Relaxed structures from a DFT study of Ge on Ga's site at the threading screw (c-type) dislocation in GaN (P63mc)

They can include metastable forms and reference structures, such as a clean host or a free molecule. Learned potentials proposed many of the starting structures, and made any amorphous part.

The defect in the dipole's cell (Ga335GeN336, charge -1), relaxed in r2SCAN:
672
Lattice="17.5781 -19.2567 2.5678 20.6375 19.2567 -2.5087 0 0 10.3674" pbc="T T T"
N 15.406 13.255 -1.377
N 16.978 10.516 -1.331
N 23.313 10.565 -1.3
N 24.895 13.331 -1.286
N 20.141 10.55 -1.236
N 18.55 13.309 -1.176
N 21.721 13.325 -1.152
N 23.291 16.095 -0.982
Ga 13.752 8.689 -0.912
Ga 26.522 8.729 -0.889
N 20.118 16.085 -0.934
Ga 15.357 11.428 -0.788
Ga 15.347 5.943 -0.655
Ga 24.925 5.987 -0.683
Ga 16.947 8.691 -0.677
Ga 23.33 8.728 -0.666
Ga 24.924 11.478 -0.729
Ga 20.137 8.715 -0.594
Ga 18.536 11.457 -0.609
Ga 21.73 11.471 -0.591
Ga 16.931 14.204 -0.559
Ga 18.546 5.957 -0.507
Ga 21.737 5.975 -0.514
Ga 23.318 14.223 -0.502
Ga 23.337 3.236 -0.353
Ga 20.123 14.214 -0.448
Ga 16.958 3.209 -0.327
Ga 20.152 3.22 -0.281
N 4.245 3.239 -0.244
Ga 18.514 16.957 -0.222
Ga 21.699 16.966 -0.213
Ga 12.199 0.46 0.022
Ga 15.39 0.465 -0.008
Ga 18.579 0.467 0.001
Ga 21.76 0.478 0.003
N 32.807 3.217 0.012
N 7.492 3.227 0.063
N 9.262 0.386 0.238
Ga 2.626 2.287 0.239
Ga 23.398 -2.265 0.37
Ga 5.823 2.285 0.359
Ga 34.45 2.263 0.4
Ga 13.829 -2.284 0.483
N 9.051 5.945 0.505
N 31.228 5.969 0.477
Ga 26.597 -2.265 0.598
N 29.566 3.22 0.631
Ga 31.244 2.277 0.677
N 10.62 8.697 0.697
N 29.656 8.736 0.735
Ga 24.997 -5.018 0.767
N 8.948 -3.144 0.78
N 10.738 3.209 0.811
N 7.43 -5.922 0.923
Ga 12.246 -5.022 0.91
Ga 10.635 -2.243 0.94
Ga 9.048 2.383 0.876
Ga 7.392 5.03 0.876
Ga 32.868 5.018 0.858
N 28.061 5.974 0.924
N 12.222 5.938 0.974
N 13.794 8.689 1.044
Ga 10.651 -7.769 1.143
Ga 26.57 -7.791 1.075
N 26.484 8.738 1.067
Ga 28.16 -5.015 1.17
N 31.472 -3.283 1.2
Ga 8.986 7.777 1.151
N 15.394 11.432 1.166
N 24.898 11.5 1.227
N 5.812 -3.162 1.321
N 26.472 3.201 1.317
Ga 29.706 5.022 1.311
N 15.373 5.915 1.301
N 24.895 5.969 1.271
N 16.966 8.681 1.277
N 23.31 8.728 1.288
N 18.552 11.464 1.345
Ga 29.741 -7.804 1.446
Ga 9.063 -4.983 1.366
N 13.801 3.133 1.44
Ga 10.582 5.021 1.393
N 18.553 5.93 1.448
N 21.728 5.951 1.441
N 20.137 8.708 1.36
N 21.723 11.483 1.363
N 16.973 14.225 1.398
Ga 7.478 -7.769 1.5
N 34.539 -3.175 1.539
Ga 29.871 -2.128 1.492
Ga 12.164 7.783 1.539
Ga 28.114 7.806 1.543
N 20.134 14.238 1.506
N 23.306 14.255 1.453
N 16.974 3.162 1.63
N 23.329 3.188 1.603
Ga 31.351 -5.091 1.713
N 7.16 -0.37 1.669
N 28.227 0.401 1.715
N 20.154 3.178 1.675
Ga 13.756 10.533 1.652
Ga 26.521 10.569 1.717
N 18.543 16.994 1.732
N 21.709 17.003 1.741
Ga 5.875 -5.03 1.789
N 4.159 -0.39 1.814
Ga 28.093 2.313 1.827
Ga 26.522 5.067 1.806
Ga 15.347 7.778 1.843
Ga 24.928 7.817 1.846
Ga 7.394 -2.252 1.894
N 1.016 -0.408 1.865
N 32.853 -0.377 1.895
N 36.055 -0.409 1.939
N 15.416 0.392 1.948
N 24.979 0.417 1.928
Ga 13.752 5.024 1.87
Ga 16.95 10.523 1.902
Ga 23.331 10.564 1.93
Ga 15.366 13.252 1.86
Ga 24.925 13.321 1.941
N 12.252 0.287 1.978
N 18.593 0.416 1.957
N 21.779 0.424 1.961
Ga 18.545 7.788 2.001
Ga 21.737 7.806 2.001
Ga 20.137 10.548 1.994
Ga 12.23 2.217 2.056
Ga 16.952 5.038 2.098
Ga 23.338 5.061 2.077
Ga 18.535 13.289 2.053
Ga 21.728 13.305 2.077
Ga 4.245 -2.279 2.195
Ga 32.906 -2.313 2.173
N 29.528 -0.139 2.209
N 2.616 2.351 2.196
Ga 20.148 5.049 2.161
Ga 23.316 16.059 2.245
N 15.392 -16.028 2.317
N 18.605 -16.024 2.259
N 17.021 -2.338 2.277
N 20.214 -2.328 2.256
N 23.42 -2.323 2.329
Ga 8.804 0.343 2.314
Ga 15.383 2.285 2.318
Ga 24.939 2.314 2.263
N 5.802 2.379 2.309
Ga 20.119 16.044 2.295
N 13.84 -2.362 2.435
Ga 18.568 2.297 2.394
Ga 21.756 2.307 2.387
N 34.44 2.342 2.36
N 16.999 -13.289 2.509
N 20.21 -13.285 2.515
N 18.618 -5.072 2.482
N 21.818 -5.064 2.527
N 18.609 -10.549 2.608
N 17.013 -7.813 2.631
N 20.216 -7.807 2.615
N 15.422 -5.08 2.585
N 26.659 -2.333 2.572
Ga 2.592 0.461 2.598
Ga 5.712 0.473 2.591
N 13.788 -13.29 2.659
N 23.424 -13.291 2.694
N 15.403 -10.552 2.687
N 21.816 -10.547 2.684
N 25.02 -5.05 2.724
Ga 17.011 -0.455 2.698
Ga 20.192 -0.446 2.695
Ga 23.385 -0.431 2.713
Ga 26.599 -0.416 2.712
Ga 34.454 0.435 2.71
Ga 37.641 0.452 2.68
Ga 31.331 0.598 2.708
N 31.239 2.491 2.653
Ga 17.007 -16.975 2.812
N 13.814 -7.814 2.797
N 23.418 -7.801 2.75
Ga 13.849 -0.46 2.754
N 8.962 2.269 2.832
N 7.421 5.058 2.83
N 32.855 5.097 2.813
N 25.018 -10.553 2.916
N 12.2 -10.535 2.913
N 12.234 -5.09 2.863
N 10.681 -2.421 2.901
N 26.608 -7.799 3.032
Ga 18.624 -3.201 2.974
Ga 21.816 -3.188 3.005
Ga 4.198 3.212 2.982
Ga 15.413 -14.229 3.133
Ga 18.604 -14.222 3.066
N 10.611 -7.768 3.1
N 28.217 -5.057 3.133
Ga 15.449 -3.21 3.067
Ga 10.717 -0.535 3.109
N 9.032 7.762 3.109
Ga 21.791 -14.221 3.151
Ga 17.016 -11.472 3.241
Ga 20.203 -11.466 3.242
Ga 17.033 -5.961 3.203
Ga 20.217 -5.95 3.178
Ga 25.022 -3.161 3.169
Ga 32.882 3.218 3.25
Ga 15.433 -8.72 3.343
Ga 18.618 -8.712 3.257
Ga 21.803 -8.705 3.32
Ga 23.405 -5.938 3.301
N 9.011 -4.989 3.327
Ga 7.374 3.178 3.276
N 29.633 5.054 3.27
Ga 13.827 -11.472 3.391
Ga 23.386 -11.467 3.403
N 29.788 -7.808 3.404
Ga 13.856 -5.974 3.385
Ga 12.304 -3.24 3.366
N 10.627 4.967 3.355
Ga 24.982 -8.709 3.534
N 7.433 -7.751 3.457
N 29.964 -2.424 3.455
N 12.205 7.747 3.497
N 28.067 7.807 3.5
Ga 12.24 -8.705 3.572
Ga 26.574 -5.941 3.593
N 13.792 10.523 3.608
Ga 10.649 -11.468 3.682
Ga 10.656 -5.933 3.729
N 31.418 -5.101 3.663
N 5.843 -4.978 3.747
Ga 28.233 -3.204 3.656
Ga 8.979 5.924 3.729
Ga 31.29 5.952 3.701
N 26.487 10.571 3.673
N 27.953 2.303 3.776
N 13.797 4.982 3.828
N 26.455 5.063 3.76
N 15.378 7.759 3.799
N 24.892 7.814 3.8
N 15.376 13.299 3.811
Ga 9.063 -8.693 3.903
Ga 28.152 -8.716 3.868
N 7.427 -2.171 3.853
Ga 29.64 3.221 3.87
Ga 10.574 8.698 3.924
N 16.965 10.533 3.855
N 20.136 10.554 3.948
N 23.31 10.569 3.884
N 24.893 13.333 3.898
Ga 29.748 -5.971 4.036
Ga 9.079 -3.164 3.984
N 12.242 2.175 4.001
Ga 10.565 3.136 4.004
N 23.303 5.044 4.031
N 18.553 7.778 3.954
N 21.724 7.798 3.955
Ga 29.703 8.723 3.963
N 18.539 13.316 4.008
N 21.716 13.328 4.032
Ga 7.477 -5.928 4.15
N 32.989 -2.261 4.123
N 16.968 5.009 4.053
N 20.14 5.027 4.114
N 4.251 -2.232 4.151
Ga 29.719 -0.654 4.179
N 24.871 2.288 4.216
Ga 12.155 5.929 4.201
Ga 28.107 5.977 4.152
N 23.285 16.096 4.202
N 15.384 2.245 4.271
N 18.56 2.263 4.348
N 21.727 2.276 4.341
Ga 13.75 8.697 4.271
Ga 26.521 8.732 4.295
N 20.105 16.088 4.251
Ga 31.38 -3.295 4.399
Ga 15.342 11.454 4.394
Ga 5.892 -3.175 4.546
N 5.844 0.534 4.523
Ga 15.345 5.947 4.528
Ga 24.918 5.996 4.502
Ga 16.941 8.702 4.506
Ga 23.326 8.732 4.518
Ga 24.923 11.479 4.455
N 20.158 -0.483 4.649
N 2.637 0.501 4.551
N 31.329 0.46 4.649
N 37.663 0.491 4.635
Ga 26.499 3.272 4.552
Ga 20.134 8.719 4.59
Ga 18.531 11.463 4.575
Ga 21.726 11.474 4.593
Ga 16.922 14.215 4.629
N 13.777 -0.509 4.71
N 16.979 -0.492 4.653
N 23.308 -0.479 4.666
N 26.378 -0.487 4.673
N 34.484 0.481 4.666
Ga 13.745 3.197 4.662
Ga 18.542 5.962 4.676
Ga 21.733 5.979 4.67
Ga 20.117 14.216 4.736
Ga 23.315 14.224 4.682
N 17.002 -16.917 4.77
Ga 34.511 -3.226 4.767
Ga 23.326 3.244 4.83
N 18.604 -3.227 4.93
Ga 7.502 -0.404 4.907
Ga 27.963 0.539 4.899
N 4.244 3.239 4.939
Ga 16.956 3.211 4.857
Ga 20.146 3.224 4.903
N 18.603 -14.175 5.02
N 15.396 -3.232 5.023
N 21.809 -3.223 4.962
Ga 4.25 -0.449 5.047
Ga 18.496 16.96 4.96
Ga 21.691 16.966 4.97
N 15.404 -14.18 5.089
N 21.8 -14.168 5.105
N 20.218 -5.964 5.133
N 25.019 -3.221 5.129
Ga 1.045 -0.461 5.094
Ga 32.871 -0.499 5.113
N 10.464 -0.406 5.091
N 17.008 -11.442 5.195
N 20.21 -11.439 5.195
N 18.613 -8.703 5.21
N 17.01 -5.966 5.158
Ga 36.071 -0.475 5.166
Ga 12.198 0.461 5.206
Ga 15.387 0.465 5.176
Ga 18.572 0.469 5.185
Ga 21.741 0.482 5.189
Ga 24.876 0.513 5.158
N 7.491 3.227 5.247
N 32.809 3.216 5.207
N 13.808 -11.435 5.346
N 15.408 -8.702 5.298
N 21.819 -8.705 5.275
N 13.799 -5.961 5.342
N 23.426 -5.964 5.258
N 12.169 -3.204 5.33
N 23.412 -11.45 5.358
N 9.261 0.386 5.422
Ga 2.626 2.287 5.423
Ga 15.41 -16.063 5.543
Ga 18.595 -16.051 5.487
N 12.201 -8.696 5.529
N 25.02 -8.72 5.491
Ga 17.013 -2.285 5.506
Ga 20.203 -2.279 5.483
Ga 5.823 2.285 5.543
N 10.609 -11.453 5.639
N 26.627 -5.959 5.553
N 28.257 -3.17 5.627
Ga 23.393 -2.264 5.551
Ga 34.45 2.257 5.583
Ga 17.01 -13.303 5.738
Ga 20.192 -13.296 5.744
N 10.592 -5.931 5.689
Ga 18.618 -5.034 5.712
Ga 13.828 -2.283 5.667
N 9.051 5.945 5.688
N 31.232 5.971 5.659
Ga 18.609 -10.544 5.838
N 28.201 -8.734 5.825
Ga 20.21 -7.786 5.845
Ga 15.431 -5.038 5.815
Ga 21.807 -5.028 5.755
Ga 26.575 -2.24 5.764
Ga 31.254 2.201 5.839
N 29.595 3.21 5.819
Ga 13.835 -13.294 5.889
Ga 23.376 -13.302 5.92
Ga 15.426 -10.544 5.918
Ga 21.796 -10.542 5.913
N 9.021 -8.693 5.859
Ga 17.023 -7.79 5.861
N 10.62 8.697 5.88
N 29.657 8.735 5.92
Ga 13.836 -7.79 6.027
Ga 23.397 -7.783 5.979
N 29.793 -5.962 5.991
Ga 24.991 -5.014 5.954
N 8.947 -3.144 5.964
N 10.737 3.209 5.995
Ga 32.866 5.01 6.042
Ga 24.982 -10.552 6.143
Ga 12.24 -10.542 6.14
N 7.429 -5.921 6.106
Ga 12.246 -5.022 6.094
Ga 10.634 -2.243 6.124
Ga 9.048 2.383 6.06
Ga 7.392 5.03 6.059
N 28.067 5.969 6.107
N 12.222 5.939 6.158
N 13.794 8.69 6.226
Ga 10.651 -7.768 6.327
Ga 26.574 -7.778 6.258
Ga 28.159 -4.985 6.35
N 31.36 -3.161 6.336
Ga 8.986 7.777 6.334
N 26.486 8.735 6.251
N 15.39 11.439 6.346
N 24.898 11.499 6.411
Ga 9.063 -4.983 6.55
N 5.81 -3.162 6.505
N 26.493 3.186 6.509
Ga 29.715 5.015 6.49
N 15.373 5.915 6.485
N 24.901 5.962 6.457
N 16.964 8.684 6.46
N 20.138 8.708 6.544
N 23.312 8.725 6.472
N 18.551 11.466 6.528
N 21.723 11.483 6.547
Ga 29.74 -7.788 6.632
N 13.801 3.133 6.623
Ga 10.582 5.021 6.577
N 18.553 5.931 6.631
N 21.73 5.949 6.625
N 16.971 14.229 6.583
N 23.306 14.254 6.637
Ga 7.477 -7.768 6.684
N 34.501 -3.165 6.725
Ga 29.718 -2.15 6.704
Ga 12.164 7.783 6.722
Ga 28.116 7.802 6.726
N 20.134 14.239 6.689
N 16.974 3.162 6.814
N 23.334 3.185 6.788
Ga 13.756 10.533 6.836
Ga 31.317 -5.022 6.872
N 7.159 -0.37 6.853
N 28.247 0.361 6.887
N 20.156 3.178 6.859
Ga 26.522 10.567 6.901
N 18.541 16.997 6.913
N 21.708 17.003 6.924
Ga 5.873 -5.029 6.973
N 1.009 -0.407 7.049
N 4.156 -0.389 6.997
N 29.549 -0.241 7.038
Ga 28.136 2.297 6.987
Ga 26.531 5.059 6.99
Ga 15.347 7.779 7.027
Ga 24.93 7.813 7.03
Ga 15.361 13.259 7.039
Ga 7.393 -2.252 7.078
N 32.805 -0.367 7.089
N 36.038 -0.408 7.124
N 15.416 0.392 7.132
N 18.593 0.416 7.142
N 21.78 0.424 7.147
N 24.986 0.414 7.121
Ga 13.752 5.024 7.054
Ga 16.948 10.526 7.084
Ga 23.331 10.562 7.114
Ga 24.925 13.32 7.125
N 12.252 0.287 7.162
Ga 12.231 2.217 7.24
Ga 18.545 7.789 7.184
Ga 21.738 7.805 7.185
Ga 20.137 10.548 7.178
Ga 18.534 13.29 7.238
Ga 16.952 5.038 7.282
Ga 20.149 5.049 7.344
Ga 23.341 5.059 7.261
Ga 21.728 13.305 7.261
N 18.605 -16.024 7.443
Ga 4.242 -2.279 7.379
N 20.213 -2.328 7.439
Ga 32.867 -2.285 7.357
Ga 24.949 2.311 7.449
N 2.613 2.351 7.38
Ga 23.315 16.059 7.429
N 15.392 -16.03 7.501
N 17.02 -2.338 7.461
N 23.418 -2.325 7.511
Ga 8.803 0.342 7.498
Ga 15.384 2.285 7.502
N 34.43 2.339 7.542
N 5.8 2.378 7.492
Ga 20.118 16.045 7.478
N 13.839 -2.362 7.619
Ga 18.569 2.297 7.578
Ga 21.759 2.307 7.571
N 16.999 -13.29 7.693
N 20.21 -13.286 7.699
N 18.618 -5.072 7.666
N 21.818 -5.065 7.71
N 26.652 -2.346 7.744
N 13.789 -13.29 7.846
N 18.608 -10.549 7.792
N 17.013 -7.813 7.815
N 20.216 -7.808 7.799
N 15.422 -5.08 7.769
Ga 2.588 0.461 7.782
Ga 5.71 0.473 7.774
N 31.203 2.394 7.838
N 23.423 -13.292 7.878
N 15.403 -10.552 7.872
N 21.816 -10.547 7.868
N 23.417 -7.803 7.934
N 25.018 -5.054 7.91
Ga 13.849 -0.46 7.938
Ga 17.012 -0.454 7.882
Ga 20.193 -0.446 7.88
Ga 23.389 -0.434 7.898
Ga 26.608 -0.437 7.908
Ga 34.423 0.435 7.884
Ga 31.173 0.481 7.9
Ga 37.63 0.451 7.863
Ga 17.007 -16.976 7.997
N 13.815 -7.814 7.981
N 12.234 -5.09 8.046
N 8.961 2.268 8.016
N 7.42 5.056 8.013
N 32.84 5.067 7.998
N 25.017 -10.554 8.099
N 12.201 -10.535 8.096
N 10.681 -2.422 8.085
Ga 18.603 -14.223 8.25
N 26.608 -7.801 8.213
Ga 18.624 -3.201 8.158
Ga 21.815 -3.189 8.189
Ga 4.196 3.211 8.165
Ga 15.412 -14.231 8.317
Ga 21.791 -14.221 8.335
N 10.611 -7.769 8.284
N 28.219 -5.062 8.306
Ga 15.448 -3.21 8.25
Ga 10.717 -0.535 8.293
N 9.031 7.759 8.292
Ga 17.015 -11.473 8.425
Ga 20.202 -11.466 8.426
Ga 18.617 -8.713 8.44
Ga 17.033 -5.961 8.387
Ga 20.217 -5.951 8.362
Ga 25.019 -3.165 8.355
Ga 32.844 3.173 8.413
Ga 15.432 -8.721 8.528
Ga 21.803 -8.706 8.504
Ga 23.403 -5.94 8.486
N 9.011 -4.99 8.511
Ga 12.304 -3.24 8.55
Ga 7.374 3.177 8.459
N 10.627 4.965 8.539
N 29.633 5.042 8.451
Ga 13.826 -11.473 8.576
Ga 23.386 -11.468 8.587
N 7.433 -7.751 8.641
N 29.789 -7.806 8.588
Ga 13.856 -5.974 8.569
N 29.944 -2.393 8.64
Ga 24.982 -8.71 8.717
N 12.205 7.742 8.681
N 28.069 7.801 8.683
Ga 12.24 -8.705 8.756
Ga 26.576 -5.946 8.778
N 31.413 -5.076 8.824
N 13.796 10.51 8.792
Ga 10.651 -11.468 8.866
Ga 10.656 -5.933 8.913
N 5.843 -4.979 8.931
Ga 28.222 -3.225 8.873
N 27.972 2.257 8.949
N 26.464 5.047 8.944
Ga 8.978 5.921 8.912
Ga 31.288 5.944 8.885
N 26.488 10.568 8.857
N 7.427 -2.171 9.037
Ga 29.647 3.208 9.041
N 13.797 4.98 9.012
N 15.381 7.754 8.983
N 24.896 7.807 8.984
Ga 9.064 -8.694 9.086
Ga 28.153 -8.715 9.051
N 18.559 7.771 9.137
N 21.727 7.794 9.138
Ga 10.573 8.692 9.107
Ga 29.703 8.72 9.146
Ga 29.753 -5.969 9.218
Ga 9.079 -3.164 9.168
N 12.242 2.174 9.185
Ga 10.565 3.134 9.188
N 16.97 5.006 9.237
N 23.309 5.037 9.214
Ga 7.477 -5.929 9.333
N 32.979 -2.254 9.31
N 4.251 -2.232 9.335
N 20.144 5.023 9.298
Ga 28.11 5.972 9.336
N 24.883 2.278 9.399
Ga 12.155 5.926 9.385
N 15.386 2.243 9.456
N 18.563 2.262 9.532
N 21.734 2.273 9.525
Ga 31.375 -3.297 9.627
Ga 5.892 -3.175 9.729
N 2.638 0.501 9.735
N 5.844 0.534 9.707
Ga 26.516 3.25 9.731
N 16.983 -0.492 9.837
N 20.17 -0.483 9.834
N 34.493 0.493 9.841
N 37.665 0.492 9.818
Ga 13.746 3.196 9.846
Ge 29.898 -0.885 9.886
N 13.779 -0.509 9.894
N 23.339 -0.479 9.851
N 26.468 -0.48 9.874
N 31.325 0.45 9.855
N 16.996 -16.918 9.954
Ga 34.509 -3.224 9.95
Ga 28.09 0.514 10.02
N 18.605 -3.227 10.114
N 21.812 -3.222 10.146
Ga 7.503 -0.404 10.091
N 18.601 -14.176 10.204
N 15.397 -3.232 10.207
Ga 4.251 -0.449 10.23
N 15.4 -14.184 10.273
N 21.798 -14.169 10.289
N 17.01 -5.967 10.342
N 20.218 -5.964 10.317
N 25.021 -3.217 10.315
Ga 1.047 -0.46 10.276
Ga 32.902 -0.493 10.296
Ga 36.074 -0.473 10.346
N 10.464 -0.406 10.274
Ga 24.926 0.501 10.333
N 17.006 -11.444 10.379
N 20.209 -11.44 10.379
N 18.613 -8.704 10.394
N 23.426 -5.965 10.443
N 23.41 -11.453 10.541
N 13.803 -11.446 10.531
N 15.407 -8.706 10.482
N 21.818 -8.705 10.459
N 13.799 -5.962 10.526
N 12.169 -3.205 10.514
Ga 15.4 -16.067 10.726
Ga 18.591 -16.053 10.671
N 12.201 -8.7 10.713
N 25.016 -8.728 10.674
N 26.621 -5.983 10.735
Ga 17.014 -2.285 10.689
Ga 20.205 -2.28 10.667
N 10.609 -11.46 10.823
N 28.223 -3.243 10.812
Ga 17.006 -13.306 10.921
Ga 20.191 -13.297 10.927
N 10.592 -5.932 10.872
Ga 18.618 -5.035 10.896
Ga 21.809 -5.028 10.939
Ga 18.607 -10.545 11.022
N 9.021 -8.695 11.043
N 28.199 -8.743 11.009
Ga 17.022 -7.792 11.045
Ga 20.209 -7.787 11.028
Ga 15.431 -5.038 10.999
Ga 13.823 -13.311 11.069
Ga 23.375 -13.304 11.104
Ga 15.422 -10.55 11.101
Ga 21.795 -10.543 11.097
Ga 13.835 -7.791 11.211
Ga 23.397 -7.785 11.162
N 29.803 -5.984 11.174
Ga 24.979 -10.557 11.327
Ga 12.238 -10.546 11.323
